Relaxed structures from a DFT study of Sn on Si's site at the C core of the basal 30° Shockley partial in SiC (P63mc)

They can include metastable forms and reference structures, such as a clean host or a free molecule. Learned potentials proposed many of the starting structures, and made any amorphous part.

The defect in the dipole's cell (C448Si447Sn, charge -1, net moment 1 μB), relaxed in r2SCAN:
896
Lattice="19.1785 -20.1684 -0.681 18.2296 20.1684 0.7312 0 0 12.3107" pbc="T T T"
Si 20.821 -2.2 0.129
C 15.421 -0.336 0.087
Si 11.814 0.248 0.13
C 17.265 -17.957 0.193
Si 20.831 -17.332 0.198
C 20.9 -5.354 0.24
Si 19.108 -4.73 0.226
C 19.059 -2.836 0.153
C 24.435 -2.8 0.183
Si 15.493 -2.227 0.19
Si 26.21 -2.137 0.196
C 15.549 -15.436 0.286
C 20.882 -15.441 0.251
Si 19.11 -14.809 0.261
C 19.139 -12.914 0.291
C 24.497 -12.921 0.315
Si 15.584 -12.29 0.325
Si 20.923 -12.289 0.292
C 15.593 -10.407 0.324
C 20.932 -10.398 0.302
Si 17.369 -9.774 0.302
Si 22.713 -9.762 0.324
C 17.365 -7.884 0.283
C 22.707 -7.86 0.317
Si 15.584 -7.266 0.298
Si 20.92 -7.244 0.283
C 15.568 -5.385 0.269
Si 13.785 -4.768 0.316
Si 24.475 -4.696 0.277
C 13.751 -2.89 0.283
C 13.804 -12.906 0.364
C 10.257 -10.394 0.429
C 26.287 -10.4 0.385
Si 12.036 -9.776 0.376
C 12.033 -7.897 0.356
Si 10.253 -7.283 0.419
Si 26.285 -7.21 0.392
C 10.251 -5.415 0.431
C 26.282 -5.298 0.358
Si 10.238 -2.284 0.436
C 10.227 -0.488 0.401
Si 28.07 -9.765 0.451
C 28.067 -7.852 0.477
Si 8.479 -4.78 0.51
Si 29.895 -4.697 0.544
C 31.673 -5.348 0.597
C 8.477 -2.911 0.568
C 29.94 -2.8 0.604
C 3.216 -2.843 0.671
Si 4.999 -2.218 0.659
Si 31.753 -2.191 0.691
Si 8.648 0.252 0.728
C 5.062 -0.324 0.76
C 31.878 -0.297 0.838
Si 3.319 0.313 0.782
Si 35.417 0.321 0.84
Si 30.141 0.344 0.91
C 3.418 2.205 0.877
Si 7.038 2.797 0.947
C 8.817 2.139 1.009
C 30.201 2.242 1.026
Si 33.737 2.845 0.962
C 7.079 4.696 1
Si 5.298 5.343 0.967
Si 7.11 7.862 1.041
Si 28.479 2.971 1.142
Si 10.695 5.294 1.12
Si 32.015 5.373 1.07
C 10.69 7.215 1.123
C 28.489 4.826 1.163
Si 26.709 5.42 1.241
C 26.708 7.296 1.233
Si 12.471 7.858 1.206
Si 28.487 7.904 1.173
C 12.463 9.76 1.216
Si 24.926 10.399 1.231
C 24.927 12.277 1.229
Si 12.472 12.925 1.248
C 25 2.252 1.314
Si 12.521 2.777 1.337
C 12.498 4.685 1.252
C 23.183 4.753 1.321
Si 16.078 5.349 1.322
Si 21.405 5.373 1.34
C 16.054 7.248 1.281
C 21.384 7.264 1.308
Si 17.828 7.877 1.302
Si 23.153 7.897 1.285
C 17.818 9.767 1.292
C 23.149 9.775 1.268
Si 14.248 10.392 1.261
Si 19.597 10.4 1.293
C 14.253 12.294 1.282
C 19.603 12.293 1.302
Si 17.828 12.916 1.31
Si 23.159 12.91 1.274
C 17.852 14.806 1.342
C 23.173 14.792 1.307
Si 16.081 15.439 1.34
Si 21.411 15.433 1.342
Si 25.077 0.353 1.435
C 14.347 2.185 1.414
C 19.712 2.216 1.424
Si 17.921 2.836 1.42
Si 23.225 2.865 1.369
C 17.868 4.727 1.354
C 16.129 17.335 1.402
Si 17.92 17.965 1.42
C 23.348 -0.297 1.523
Si 19.817 0.32 1.53
C 17.996 19.86 1.499
C 18.076 -0.324 1.569
Si 14.482 0.285 1.602
C 19.925 -17.958 1.723
Si 18.163 -17.329 1.741
C 16.406 -2.854 1.725
C 21.736 -2.823 1.691
Si 18.158 -2.212 1.68
Si 23.504 -2.181 1.686
C 12.736 -0.365 1.714
C 18.211 -15.439 1.795
Si 16.444 -14.806 1.825
Si 21.788 -14.813 1.8
C 21.815 -12.914 1.83
Si 18.25 -12.291 1.835
C 18.26 -10.404 1.839
Si 20.039 -9.769 1.838
C 14.7 -7.892 1.846
C 20.033 -7.873 1.824
Si 18.25 -7.256 1.815
C 18.232 -5.369 1.777
C 23.585 -5.334 1.818
Si 16.446 -4.745 1.789
Si 21.785 -4.718 1.773
C 27.208 -2.72 1.815
Si 12.843 -2.247 1.815
C 16.469 -12.915 1.855
Si 12.923 -12.277 1.914
Si 23.604 -12.292 1.852
C 12.928 -10.403 1.906
C 23.609 -10.394 1.869
Si 14.704 -9.777 1.867
Si 25.393 -9.759 1.914
C 25.388 -7.846 1.92
Si 12.918 -7.278 1.884
Si 23.599 -7.23 1.86
C 12.906 -5.405 1.87
Si 27.192 -4.653 1.903
Si 9.364 -9.776 1.976
C 9.361 -7.903 1.964
Si 7.589 -7.276 2.027
Si 28.965 -7.221 2.034
Si 11.128 -4.779 1.959
C 11.099 -2.895 1.988
C 7.594 -5.405 2.055
C 28.976 -5.315 2.051
Si 5.837 -4.748 2.114
Si 7.648 -2.248 2.14
Si 29.052 -2.159 2.144
Si 32.581 -4.721 2.16
C 5.863 -2.858 2.178
C 32.63 -2.824 2.228
Si 2.345 -2.207 2.221
Si 34.429 -2.2 2.268
C 7.737 -0.356 2.264
C 2.411 -0.312 2.3
Si 0.661 0.319 2.32
Si 5.986 0.292 2.309
Si 27.636 0.55 2.347
C 34.516 -0.306 2.367
Si 32.76 0.329 2.403
Si 4.334 2.825 2.436
C 29.274 -0.293 2.455
C 6.106 2.185 2.454
C 32.842 2.219 2.497
C 4.386 4.719 2.491
Si 9.772 2.724 2.617
Si 31.09 2.861 2.567
C 9.789 4.65 2.627
C 31.123 4.748 2.615
Si 7.998 5.31 2.561
C 8.006 7.226 2.586
C 27.62 2.369 2.705
Si 29.369 5.417 2.695
C 29.376 7.293 2.704
Si 9.792 7.851 2.652
C 9.786 9.759 2.679
Si 11.568 10.397 2.744
Si 25.852 2.918 2.824
C 25.827 4.79 2.798
Si 13.394 5.328 2.791
Si 24.054 5.397 2.844
C 13.376 7.234 2.757
C 18.722 7.256 2.848
C 24.042 7.281 2.821
Si 15.154 7.867 2.807
Si 20.494 7.885 2.845
Si 25.817 7.903 2.778
C 15.144 9.761 2.805
C 20.486 9.771 2.83
C 25.815 9.774 2.761
Si 16.926 10.395 2.829
Si 22.262 10.403 2.811
C 11.569 12.305 2.772
C 16.931 12.292 2.844
C 22.267 12.29 2.815
Si 15.153 12.917 2.831
Si 20.496 12.916 2.842
C 11.604 2.13 2.877
C 22.361 2.23 2.928
Si 15.243 2.821 2.938
Si 20.581 2.848 2.948
C 15.194 4.715 2.861
C 20.53 4.736 2.89
Si 18.747 5.361 2.886
C 15.177 14.809 2.863
C 20.515 14.802 2.874
Si 18.749 15.437 2.891
C 18.791 17.331 2.949
C 26.057 -0.247 2.99
Si 22.454 0.335 3.043
C 17.047 2.206 2.969
C 15.442 -0.341 3.126
C 20.714 -0.312 3.087
Si 17.172 0.308 3.084
C 19.062 -2.838 3.232
Si 20.822 -2.2 3.209
Si 11.79 0.233 3.249
C 17.264 -17.956 3.27
Si 20.829 -17.331 3.275
C 20.882 -15.44 3.329
Si 19.11 -14.809 3.339
C 15.573 -5.387 3.344
C 20.902 -5.355 3.319
Si 19.11 -4.732 3.304
C 13.767 -2.886 3.33
C 24.451 -2.787 3.26
Si 15.508 -2.229 3.253
Si 26.238 -2.117 3.28
C 15.55 -15.435 3.363
C 13.805 -12.907 3.442
C 19.138 -12.914 3.369
C 24.497 -12.921 3.393
Si 15.584 -12.291 3.401
Si 20.923 -12.29 3.37
C 15.594 -10.409 3.4
C 20.932 -10.398 3.38
Si 17.37 -9.775 3.379
Si 22.714 -9.763 3.401
C 12.033 -7.905 3.433
C 17.367 -7.885 3.36
C 22.707 -7.862 3.395
Si 15.587 -7.268 3.375
Si 20.92 -7.245 3.361
C 26.284 -5.298 3.434
Si 13.792 -4.771 3.382
Si 24.481 -4.689 3.354
C 10.255 -10.395 3.506
C 26.287 -10.4 3.462
Si 12.036 -9.781 3.452
Si 28.07 -9.765 3.527
Si 10.251 -7.295 3.49
Si 26.286 -7.21 3.468
C 10.247 -5.432 3.501
C 28.067 -7.852 3.553
Si 8.478 -4.791 3.591
Si 29.894 -4.699 3.626
Si 10.239 -2.328 3.598
C 31.672 -5.348 3.675
C 8.475 -2.919 3.658
C 3.212 -2.844 3.746
C 29.935 -2.802 3.694
Si 4.992 -2.218 3.732
Si 31.747 -2.187 3.775
C 5.052 -0.324 3.818
Si 3.311 0.314 3.848
C 31.858 -0.293 3.934
Si 8.58 0.255 3.862
Si 35.418 0.322 3.917
Si 30.101 0.352 4.006
C 3.416 2.205 3.954
Si 7.031 2.802 4.028
Si 33.736 2.846 4.039
Si 5.297 5.344 4.045
C 10.215 -0.513 4.147
C 8.808 2.138 4.091
C 30.203 2.24 4.11
C 7.078 4.698 4.078
Si 32.016 5.373 4.147
Si 7.11 7.862 4.119
Si 28.474 2.927 4.229
C 28.485 4.801 4.245
Si 10.699 5.298 4.194
C 10.691 7.217 4.2
C 12.505 4.691 4.319
Si 26.711 5.414 4.319
C 26.708 7.292 4.31
Si 12.473 7.858 4.278
Si 28.486 7.904 4.251
C 12.464 9.76 4.291
C 23.149 9.775 4.345
Si 14.249 10.392 4.338
Si 24.926 10.399 4.307
C 24.928 12.279 4.305
Si 12.472 12.925 4.326
Si 23.158 12.91 4.35
C 25 2.261 4.389
Si 12.538 2.79 4.402
Si 23.226 2.866 4.445
C 17.868 4.727 4.431
C 23.182 4.753 4.398
Si 16.078 5.349 4.398
Si 21.405 5.373 4.418
C 16.054 7.248 4.357
C 21.384 7.265 4.386
Si 17.828 7.877 4.38
Si 23.153 7.897 4.362
C 17.818 9.766 4.37
Si 19.597 10.4 4.371
C 14.253 12.294 4.36
C 19.603 12.293 4.38
Si 17.828 12.916 4.388
C 17.851 14.805 4.42
C 23.171 14.791 4.381
Si 16.081 15.439 4.418
Si 21.409 15.432 4.418
Si 25.116 0.37 4.497
C 14.364 2.188 4.481
C 19.712 2.216 4.502
Si 17.922 2.836 4.498
C 16.129 17.334 4.479
Si 17.919 17.964 4.498
C 18.073 -0.322 4.644
C 23.368 -0.288 4.586
Si 14.551 0.289 4.636
Si 19.815 0.32 4.608
C 17.994 19.86 4.577
C 12.86 -0.379 4.691
C 19.924 -17.958 4.801
Si 18.162 -17.329 4.819
C 16.407 -2.853 4.801
C 21.739 -2.82 4.768
Si 18.159 -2.212 4.757
Si 23.509 -2.173 4.76
C 18.211 -15.44 4.873
Si 16.443 -14.806 4.903
Si 21.786 -14.811 4.877
C 16.469 -12.915 4.933
C 21.814 -12.912 4.907
Si 18.25 -12.291 4.913
Si 23.604 -12.293 4.93
C 18.26 -10.405 4.917
C 23.609 -10.394 4.947
Si 14.708 -9.782 4.944
Si 20.039 -9.769 4.916
C 14.709 -7.902 4.923
C 20.033 -7.874 4.902
Si 18.25 -7.256 4.893
Si 23.599 -7.229 4.936
C 12.931 -5.435 4.939
C 18.232 -5.369 4.855
C 23.586 -5.334 4.893
Si 16.447 -4.745 4.866
Si 21.787 -4.717 4.85
C 27.199 -2.73 4.897
Si 12.886 -2.273 4.865
Si 12.923 -12.278 4.991
C 12.929 -10.403 4.984
Si 25.393 -9.757 4.991
C 9.362 -7.902 5.043
C 25.389 -7.844 4.997
Si 12.93 -7.297 4.959
Si 11.157 -4.845 5.02
Si 27.189 -4.657 4.982
C 11.175 -3.016 5.024
Si 9.364 -9.776 5.055
Si 7.588 -7.278 5.106
Si 28.965 -7.223 5.111
C 7.59 -5.407 5.133
C 28.974 -5.319 5.13
Si 5.829 -4.754 5.19
Si 32.583 -4.722 5.237
Si 7.607 -2.249 5.214
Si 29.022 -2.147 5.223
C 5.841 -2.868 5.253
C 32.635 -2.827 5.304
Si 2.346 -2.207 5.299
Si 34.432 -2.201 5.345
C 7.611 -0.356 5.324
C 2.415 -0.312 5.377
C 34.523 -0.306 5.443
Si 0.662 0.319 5.398
Si 5.921 0.301 5.384
C 29.162 -0.262 5.516
Si 32.772 0.331 5.472
C 6.093 2.19 5.532
Si 4.327 2.832 5.514
C 32.846 2.22 5.574
Si 31.095 2.863 5.641
C 4.383 4.723 5.568
Si 8.001 5.311 5.638
Si 9.798 2.734 5.685
C 9.796 4.656 5.702
C 31.125 4.75 5.692
C 8.007 7.227 5.664
Si 9.792 7.855 5.728
C 27.591 2.372 5.779
Si 29.37 5.42 5.764
C 13.377 7.244 5.829
C 29.376 7.294 5.779
C 9.786 9.761 5.755
C 25.815 9.774 5.838
Si 11.569 10.396 5.821
C 11.569 12.304 5.849
C 10.252 -0.518 5.917
C 11.648 2.154 5.935
Si 25.838 2.928 5.899
C 15.192 4.717 5.938
C 25.821 4.797 5.878
Si 13.398 5.344 5.861
Si 24.05 5.4 5.922
C 18.722 7.256 5.926
C 24.041 7.283 5.899
Si 15.156 7.87 5.884
Si 20.493 7.885 5.923
Si 25.817 7.902 5.855
C 15.145 9.764 5.883
C 20.486 9.77 5.908
Si 16.926 10.396 5.906
Si 22.262 10.403 5.889
C 16.932 12.293 5.921
C 22.267 12.291 5.892
Si 15.153 12.917 5.909
Si 20.496 12.916 5.92
C 15.178 14.808 5.941
C 25.95 -0.284 6.046
C 17.045 2.207 6.047
C 22.364 2.23 6.006
Si 15.241 2.823 6.015
Si 20.581 2.847 6.027
C 20.53 4.736 5.969
Si 18.746 5.361 5.964
C 20.515 14.802 5.952
Si 18.748 15.437 5.969
C 18.79 17.331 6.027
Si 11.902 0.25 6.13
Si 22.463 0.335 6.114
Si 27.591 0.554 6.142
C 15.448 -0.338 6.2
C 20.716 -0.311 6.165
Si 17.175 0.309 6.165
C 17.264 -17.957 6.349
C 19.06 -2.835 6.312
C 24.435 -2.8 6.339
Si 15.51 -2.229 6.33
Si 20.823 -2.2 6.287
Si 20.828 -17.331 6.353
C 15.549 -15.436 6.442
C 20.882 -15.44 6.406
Si 19.11 -14.809 6.417
C 19.138 -12.914 6.447
Si 20.924 -12.289 6.448
C 17.368 -7.885 6.438
Si 20.92 -7.245 6.439
C 15.576 -5.389 6.422
C 20.901 -5.354 6.396
Si 19.109 -4.73 6.383
Si 24.475 -4.695 6.433
C 13.774 -2.9 6.399
Si 26.21 -2.137 6.352
C 13.804 -12.907 6.521
C 24.498 -12.923 6.47
Si 15.584 -12.291 6.481
C 15.594 -10.409 6.48
C 20.932 -10.398 6.458
C 26.286 -10.397 6.538
Si 12.037 -9.779 6.532
Si 17.371 -9.776 6.457
Si 22.714 -9.762 6.479
C 12.034 -7.902 6.511
C 22.708 -7.86 6.472
Si 15.588 -7.269 6.452
Si 26.285 -7.21 6.547
C 26.282 -5.298 6.514
Si 13.796 -4.778 6.453
Si 10.262 -2.326 6.501
C 10.256 -10.396 6.585
Si 28.07 -9.764 6.605
C 28.067 -7.851 6.632
Si 10.252 -7.293 6.573
C 10.25 -5.429 6.575
Si 8.482 -4.785 6.66
Si 29.895 -4.698 6.699
C 8.489 -2.906 6.706
C 31.673 -5.348 6.752
C 3.211 -2.845 6.825
C 29.94 -2.8 6.759
Si 4.989 -2.219 6.813
Si 31.753 -2.191 6.846
Si 8.663 0.24 6.784
C 5.042 -0.325 6.906
Si 3.307 0.314 6.935
C 31.878 -0.297 6.993
Si 35.416 0.321 6.996
C 3.414 2.206 7.033
Si 30.141 0.344 7.066
Si 7.045 2.788 7.099
Si 33.736 2.845 7.118
Si 5.299 5.34 7.121
C 8.845 2.123 7.151
C 30.201 2.242 7.181
C 7.084 4.691 7.153
Si 32.015 5.373 7.226
Si 7.108 7.866 7.195
Si 28.479 2.971 7.298
C 28.489 4.826 7.319
Si 10.694 5.313 7.272
C 10.688 7.227 7.277
Si 28.487 7.903 7.329
C 12.506 4.727 7.387
Si 26.709 5.42 7.396
C 16.052 7.249 7.436
C 26.707 7.295 7.388
Si 12.473 7.86 7.356
Si 23.153 7.896 7.44
C 12.465 9.761 7.369
C 17.818 9.767 7.448
C 23.148 9.775 7.423
Si 14.249 10.393 7.416
Si 19.597 10.4 7.449
Si 24.926 10.398 7.385
C 14.253 12.294 7.438
C 24.926 12.276 7.381
Si 12.473 12.925 7.403
Si 23.158 12.909 7.428
C 25 2.252 7.47
Si 12.535 2.843 7.463
Si 23.225 2.865 7.526
C 17.865 4.726 7.51
C 23.183 4.753 7.477
Si 16.075 5.349 7.477
Si 21.404 5.373 7.496
C 21.384 7.264 7.464
Si 17.827 7.877 7.458
C 19.603 12.293 7.458
Si 17.828 12.917 7.466
C 17.851 14.806 7.498
C 23.17 14.79 7.46
Si 16.081 15.439 7.496
Si 21.408 15.432 7.496
C 12.821 -0.418 7.63
Si 25.076 0.353 7.592
C 14.347 2.193 7.56
C 19.709 2.216 7.58
Si 17.918 2.836 7.577
C 16.129 17.334 7.558
Si 17.919 17.964 7.577
C 18.063 -0.322 7.728
C 23.347 -0.297 7.681
Si 14.515 0.289 7.692
Si 19.81 0.32 7.689
C 17.994 19.86 7.657
C 21.735 -2.823 7.849
Si 18.153 -2.211 7.838
Si 23.504 -2.181 7.843
C 19.925 -17.958 7.879
Si 18.163 -17.329 7.897
C 18.229 -5.367 7.934
Si 16.443 -4.742 7.945
Si 21.784 -4.718 7.929
C 16.398 -2.848 7.884
Si 12.859 -2.271 7.915
C 18.211 -15.439 7.95
Si 16.444 -14.806 7.98
Si 21.788 -14.813 7.955
C 16.469 -12.915 8.011
C 21.816 -12.914 7.985
Si 18.25 -12.291 7.991
Si 23.604 -12.293 8.007
C 18.26 -10.404 7.996
C 23.609 -10.394 8.024
Si 14.704 -9.776 8.022
Si 20.039 -9.768 7.994
C 14.7 -7.89 8.001
C 20.033 -7.873 7.979
Si 12.919 -7.276 8.037
Si 18.249 -7.254 7.971
Si 23.598 -7.229 8.016
C 12.91 -5.399 8.016
C 23.584 -5.334 7.974
C 27.208 -2.72 7.971
Si 12.923 -12.277 8.07
C 12.928 -10.402 8.063
Si 9.365 -9.775 8.133
Si 25.393 -9.757 8.069
C 9.362 -7.901 8.121
C 25.388 -7.845 8.075
Si 11.13 -4.781 8.087
Si 27.192 -4.653 8.059
C 11.104 -2.89 8.079
Si 7.588 -7.279 8.18
Si 28.966 -7.222 8.189
C 7.592 -5.41 8.203
C 28.976 -5.316 8.206
Si 5.836 -4.75 8.265
Si 32.581 -4.721 8.316
C 5.862 -2.861 8.323
Si 7.648 -2.252 8.285
Si 29.052 -2.159 8.299
C 32.63 -2.824 8.384
Si 2.346 -2.207 8.378
Si 34.429 -2.2 8.424
C 7.738 -0.359 8.352
Si 5.987 0.291 8.434
C 2.412 -0.312 8.458
C 34.516 -0.306 8.524
Si 0.662 0.319 8.477
Si 27.636 0.55 8.503
C 29.274 -0.293 8.61
Si 32.76 0.329 8.559
C 6.111 2.182 8.604
Si 4.337 2.824 8.589
C 4.387 4.718 8.645
C 32.842 2.219 8.652
Si 31.09 2.861 8.722
Si 7.989 5.328 8.716
C 8 7.237 8.741
Si 9.762 2.778 8.768
C 9.771 4.688 8.778
C 31.123 4.749 8.771
Si 9.789 7.857 8.808
C 9.786 9.763 8.834
C 27.62 2.369 8.861
Si 13.394 5.344 8.949
Si 29.369 5.418 8.85
C 13.376 7.245 8.912
C 29.376 7.293 8.86
Si 25.817 7.903 8.933
C 25.815 9.775 8.916
Si 11.569 10.397 8.9
C 11.569 12.304 8.927
C 11.604 2.369 9.001
Si 25.852 2.918 8.98
C 15.188 4.715 9.017
C 20.528 4.736 9.047
C 25.827 4.79 8.953
Si 18.744 5.361 9.042
Si 24.054 5.397 9
C 18.721 7.256 9.004
C 24.043 7.281 8.977
Si 15.154 7.87 8.963
Si 20.493 7.885 9.001
C 15.145 9.764 8.961
C 20.486 9.771 8.986
Si 16.926 10.396 8.984
Si 22.262 10.403 8.967
C 16.932 12.293 8.999
C 22.267 12.29 8.971
Si 15.153 12.917 8.987
Si 20.496 12.916 8.998
C 15.177 14.809 9.019
C 20.515 14.802 9.03
Si 18.749 15.437 9.047
C 26.057 -0.247 9.145
C 17.037 2.206 9.126
C 22.359 2.23 9.084
Si 15.233 2.819 9.097
Si 20.578 2.847 9.105
C 18.791 17.331 9.105
C 20.706 -0.312 9.245
Si 17.144 0.309 9.245
Si 22.449 0.335 9.2
C 15.392 -0.332 9.287
Sn 11.811 0.294 9.317
C 17.265 -17.957 9.426
Si 20.832 -17.333 9.43
C 19.055 -2.835 9.391
C 24.451 -2.787 9.415
Si 15.486 -2.222 9.411
Si 20.817 -2.2 9.366
Si 26.238 -2.117 9.435
C 15.55 -15.435 9.519
C 20.883 -15.441 9.484
Si 19.111 -14.81 9.494
C 19.139 -12.914 9.524
C 24.496 -12.92 9.549
Si 20.924 -12.29 9.525
C 20.932 -10.398 9.536
Si 17.369 -9.773 9.535
C 17.364 -7.881 9.515
Si 15.583 -7.262 9.53
Si 20.919 -7.244 9.517
C 15.564 -5.379 9.499
C 20.899 -5.354 9.475
Si 13.781 -4.757 9.537
Si 19.106 -4.73 9.461
Si 24.481 -4.689 9.51
C 13.738 -2.865 9.485
C 13.805 -12.906 9.598
Si 15.584 -12.29 9.557
C 15.593 -10.407 9.556
C 26.286 -10.397 9.618
Si 12.036 -9.775 9.608
Si 22.713 -9.762 9.557
C 12.034 -7.896 9.589
C 22.707 -7.861 9.55
Si 10.254 -7.282 9.645
Si 26.286 -7.21 9.624
C 26.284 -5.298 9.589
C 10.257 -10.392 9.663
Si 28.07 -9.764 9.684
C 28.067 -7.852 9.709
C 10.25 -5.412 9.65
Si 8.466 -4.801 9.744
Si 10.21 -2.369 9.694
C 31.672 -5.348 9.831
Si 29.894 -4.699 9.781
C 8.45 -2.948 9.803
C 29.936 -2.802 9.849
C 10.076 -0.6 9.764
C 3.218 -2.843 9.9
Si 5.002 -2.219 9.886
Si 31.747 -2.187 9.931
C 5.074 -0.324 9.965
Si 3.325 0.312 10.001
Si 8.566 0.26 10.001
C 31.858 -0.293 10.09
Si 35.419 0.321 10.073
C 3.42 2.204 10.108
Si 30.101 0.352 10.161
C 8.816 2.141 10.238
Si 7.035 2.801 10.182
Si 33.737 2.846 10.195
C 7.077 4.7 10.232
Si 5.296 5.344 10.201
C 30.203 2.24 10.265
Si 32.017 5.373 10.303
Si 7.107 7.866 10.276
Si 28.474 2.928 10.384
C 28.485 4.802 10.401
Si 10.692 5.311 10.355
C 10.687 7.226 10.356
Si 12.472 7.859 10.438
Si 28.486 7.906 10.407
C 12.465 9.76 10.448
C 25 2.261 10.544
C 12.507 4.732 10.494
Si 26.711 5.415 10.474
C 16.051 7.248 10.514
C 21.384 7.265 10.541
C 26.709 7.293 10.466
Si 17.827 7.876 10.536
Si 23.153 7.897 10.517
C 17.818 9.766 10.525
C 23.149 9.776 10.5
Si 14.249 10.393 10.494
Si 19.597 10.4 10.527
Si 24.926 10.4 10.463
C 14.253 12.294 10.516
C 19.603 12.293 10.536
C 24.929 12.279 10.46
Si 12.472 12.925 10.481
Si 17.828 12.917 10.543
Si 23.16 12.911 10.505
C 23.174 14.792 10.536
C 14.342 2.19 10.642
Si 12.529 2.849 10.579
Si 23.225 2.866 10.6
C 17.864 4.726 10.588
C 23.182 4.754 10.553
Si 16.073 5.348 10.556
Si 21.404 5.373 10.573
C 17.852 14.806 10.576
Si 16.081 15.439 10.574
Si 21.412 15.433 10.573
C 16.13 17.334 10.635
C 23.367 -0.289 10.74
Si 25.115 0.37 10.652
C 19.706 2.215 10.658
Si 17.914 2.834 10.655
Si 17.92 17.964 10.654
C 17.997 19.859 10.734
C 18.05 -0.322 10.805
Si 14.515 0.285 10.844
Si 19.801 0.319 10.765
C 21.739 -2.821 10.922
Si 18.145 -2.211 10.915
Si 23.508 -2.174 10.915
C 19.927 -17.959 10.956
Si 18.164 -17.33 10.974
C 18.212 -15.44 11.028
Si 21.786 -14.811 11.033
Si 18.247 -7.254 11.048
C 18.225 -5.366 11.011
C 23.585 -5.334 11.048
Si 16.437 -4.74 11.023
Si 21.786 -4.717 11.005
C 16.387 -2.846 10.961
C 12.85 -0.423 11.045
Si 16.444 -14.806 11.058
C 16.469 -12.914 11.088
C 21.814 -12.913 11.063
Si 12.923 -12.276 11.147
Si 18.25 -12.291 11.068
Si 23.603 -12.292 11.086
C 12.928 -10.4 11.14
C 18.26 -10.403 11.072
C 23.609 -10.394 11.103
Si 14.706 -9.777 11.1
Si 20.038 -9.768 11.071
Si 25.393 -9.757 11.148
C 14.703 -7.894 11.079
C 20.031 -7.872 11.057
Si 12.925 -7.28 11.116
Si 23.599 -7.229 11.092
C 12.919 -5.411 11.1
Si 27.19 -4.657 11.137
C 27.199 -2.73 11.052
Si 12.858 -2.279 11.061
Si 9.366 -9.77 11.21
C 9.365 -7.894 11.199
C 25.389 -7.844 11.153
Si 11.141 -4.807 11.186
C 11.129 -2.96 11.2
Si 7.588 -7.279 11.263
Si 28.965 -7.223 11.267
C 7.59 -5.413 11.293
C 28.974 -5.319 11.285
Si 5.834 -4.751 11.347
Si 32.583 -4.722 11.393
C 5.851 -2.865 11.409
Si 7.625 -2.244 11.373
Si 29.023 -2.147 11.378
C 32.635 -2.827 11.46
Si 2.353 -2.207 11.455
Si 34.432 -2.2 11.5
C 7.644 -0.352 11.499
C 2.427 -0.312 11.532
Si 5.944 0.299 11.541
C 34.523 -0.306 11.598
Si 0.669 0.318 11.553
Si 32.772 0.331 11.627
C 29.162 -0.262 11.671
C 6.097 2.191 11.686
C 32.846 2.22 11.729
Si 4.331 2.83 11.669
C 4.383 4.723 11.724
Si 31.095 2.863 11.796
C 31.125 4.75 11.847
Si 7.999 5.311 11.794
C 8.005 7.227 11.818
C 27.591 2.372 11.934
Si 9.785 2.724 11.85
C 9.791 4.653 11.858
Si 29.37 5.42 11.919
C 29.377 7.295 11.934
Si 9.791 7.853 11.887
C 9.786 9.761 11.913
C 25.822 4.797 12.032
Si 13.395 5.343 12.038
C 13.377 7.244 11.997
Si 15.155 7.87 12.043
Si 25.817 7.904 12.01
C 15.145 9.764 12.039
C 25.816 9.778 11.994
Si 11.569 10.396 11.978
Si 22.263 10.404 12.044
C 11.569 12.304 12.005
C 22.268 12.292 12.048
C 11.627 2.152 12.094
Si 25.838 2.929 12.054
C 15.19 4.715 12.098
C 20.53 4.736 12.123
Si 18.746 5.36 12.118
Si 24.051 5.401 12.077
C 18.722 7.256 12.081
C 24.042 7.284 12.054
Si 20.494 7.885 12.078
C 20.486 9.771 12.064
Si 16.926 10.396 12.062
C 16.932 12.293 12.077
Si 15.153 12.916 12.064
Si 20.497 12.917 12.075
C 15.178 14.808 12.097
C 20.517 14.803 12.107
Si 18.75 15.438 12.124
C 25.95 -0.285 12.201
C 17.038 2.205 12.206
C 22.363 2.23 12.16
Si 15.231 2.819 12.178
Si 20.58 2.847 12.181
C 18.795 17.332 12.183
C 20.715 -0.312 12.316
Si 17.157 0.308 12.337
Si 22.462 0.335 12.266
Si 27.591 0.554 12.297
